Relaxed surfaces of CsNiIr2Te6 (P-31m)

Miller indices refer to the conventional cell with roughly a = 6.8 Å, c = 8.9 Å. A slab's termination, or an adsorbate's site, needn't be the most stable one. Unless it was free, the lattice is the bulk crystal's, which may come from another functional.

A (0001) slab with OH added as an adsorbate (2 Cs, 1 H, 4 Ir, 2 Ni, 1 O and 12 Te atoms), relaxed in RPBE with the first 13 atoms held:
22
Lattice="6.8582 0 0 0 11.8787 0 0 0 25.9495" pbc="T T F"
Cs 0.024 0 7.387
Te 4.601 0 10.342
Te 4.549 4.022 10.343
Te 4.549 7.857 10.343
Te 1.124 1.961 10.359
Te 1.203 5.939 10.36
Te 1.124 9.918 10.359
Ni 0.007 0 11.702
Ir 3.446 1.981 11.719
Ir 6.842 3.959 11.731
Ni 3.422 5.939 11.748
Ir 6.842 7.92 11.731
Ir 3.446 9.898 11.719
Te 2.306 3.982 12.869
Te 5.743 1.905 13.093
Te 5.671 5.948 13.083
Te 2.305 7.898 13.077
Te 5.746 9.96 13.101
Te 2.228 11.864 13.084
O 2.38 3.903 15.068
H 2.392 2.946 15.248
Cs 3.597 6.215 16.214

A (0001) slab with O2H added as an adsorbate (2 Cs, 1 H, 4 Ir, 2 Ni, 2 O and 12 Te atoms), relaxed in RPBE with the first 13 atoms held:
23
Lattice="6.8582 0 0 0 11.8787 0 0 0 25.9495" pbc="T T F"
Cs 0.024 0 7.387
Te 4.601 0 10.342
Te 4.549 4.022 10.343
Te 4.549 7.857 10.343
Te 1.124 1.961 10.359
Te 1.203 5.939 10.36
Te 1.124 9.918 10.359
Ni 0.007 0 11.702
Ir 3.446 1.981 11.719
Ir 6.842 3.959 11.731
Ni 3.422 5.939 11.748
Ir 6.842 7.92 11.731
Ir 3.446 9.898 11.719
Te 5.685 5.94 12.913
Te 2.231 0 13.09
Te 5.745 1.901 13.088
Te 2.307 3.971 13.069
Te 2.31 7.907 13.068
Te 5.745 9.971 13.089
H 6.254 3.964 15.247
O 6.164 5.914 15.202
O 5.826 4.619 15.841
Cs 3.063 5.932 16.223

A (0001) slab with O2H added as an adsorbate (2 Cs, 1 H, 4 Ir, 2 Ni, 2 O and 12 Te atoms), relaxed in RPBE with the first 13 atoms held:
23
Lattice="6.8582 0 0 0 11.8787 0 0 0 25.9495" pbc="T T F"
Cs 0.024 0 7.387
Te 4.601 0 10.342
Te 4.549 4.022 10.343
Te 4.549 7.857 10.343
Te 1.124 1.961 10.359
Te 1.203 5.939 10.36
Te 1.124 9.918 10.359
Ni 0.007 0 11.702
Ir 3.446 1.981 11.719
Ir 6.842 3.959 11.731
Ni 3.422 5.939 11.748
Ir 6.842 7.92 11.731
Ir 3.446 9.898 11.719
Te 5.682 5.939 12.917
Te 2.231 0 13.09
Te 5.743 1.912 13.096
Te 2.306 3.969 13.063
Te 2.313 7.905 13.069
Te 5.747 9.971 13.086
O 6.187 5.899 15.197
H 5.796 4.008 15.43
O 5.491 4.806 15.913
Cs 2.256 5.886 16.293

A (0001) slab (2 Cs, 4 Ir, 2 Ni and 12 Te atoms), relaxed in RPBE with the first 13 atoms held:
20
Lattice="6.8582 0 0 0 11.8787 0 0 0 25.9495" pbc="T T F"
Cs 0.024 0 7.387
Te 4.601 0 10.342
Te 4.549 4.022 10.343
Te 4.549 7.857 10.343
Te 1.124 1.961 10.359
Te 1.203 5.939 10.36
Te 1.124 9.918 10.359
Ni 0.007 0 11.702
Ir 3.446 1.981 11.719
Ir 6.842 3.959 11.731
Ni 3.422 5.939 11.748
Ir 6.842 7.92 11.731
Ir 3.446 9.898 11.719
Te 2.223 0 13.087
Te 5.736 1.918 13.106
Te 2.303 3.978 13.09
Te 5.686 5.939 13.105
Te 2.302 7.901 13.09
Te 5.736 9.96 13.106
Cs 3.414 5.941 16.055
